Relaxed structures: ZrSeS on MoSi2N4

In the stack, the two sheets are strained by up to about 3% to share a cell.

The stack (Mo7N28S4Se4Si14Zr4), relaxed in r2SCAN+rVV10:
61
Lattice="7.5609 0 0 -3.7804 6.5479 0 0 0 27.2667" pbc="T T F"
N 1.62 0.312 6.984
N 6.48 1.248 6.984
N 3.78 2.182 6.984
N 1.08 3.118 6.985
N -1.62 4.054 6.985
N 3.24 4.988 6.984
N 0.54 5.924 6.985
Si 3.241 0.623 7.492
Si 0.54 1.559 7.492
Si 5.4 2.495 7.492
Si 2.7 3.429 7.492
Si 0 4.365 7.492
Si -2.7 5.301 7.492
Si 2.16 6.236 7.492
N 3.24 0.624 9.224
N 0.54 1.559 9.224
N 5.4 2.494 9.224
N 2.7 3.43 9.224
N 0 4.365 9.224
N -2.701 5.301 9.224
N 2.16 6.236 9.224
Mo 0 0 10.479
Mo 4.86 0.935 10.479
Mo 2.16 1.871 10.479
Mo -0.54 2.806 10.479
Mo 4.321 3.742 10.479
Mo 1.62 4.677 10.479
Mo -1.08 5.612 10.478
N 3.24 0.622 11.734
N 0.54 1.559 11.735
N 5.401 2.494 11.734
N 2.7 3.43 11.733
N 0 4.366 11.735
N -2.7 5.3 11.735
N 2.16 6.236 11.736
Si 3.239 0.623 13.464
Si 0.539 1.56 13.467
Si 5.401 2.494 13.465
Si 2.7 3.43 13.463
Si 0 4.366 13.466
Si -2.7 5.301 13.466
Si 2.16 6.236 13.468
N 1.619 0.313 13.974
N 6.48 1.247 13.976
N 3.779 2.182 13.963
N 1.082 3.12 13.971
N -1.62 4.052 13.975
N 3.242 4.988 13.972
N 0.539 5.925 13.976
S 0.309 2.352 17.282
S 4.092 2.354 17.286
S -1.58 5.627 17.282
S 2.2 5.628 17.282
Zr 0.311 0.17 18.645
Zr 4.091 0.17 18.645
Zr -1.579 3.443 18.645
Zr 2.202 3.445 18.647
Se 2.201 1.262 20.244
Se 5.982 1.261 20.245
Se 0.311 4.535 20.244
Se 4.091 4.536 20.244
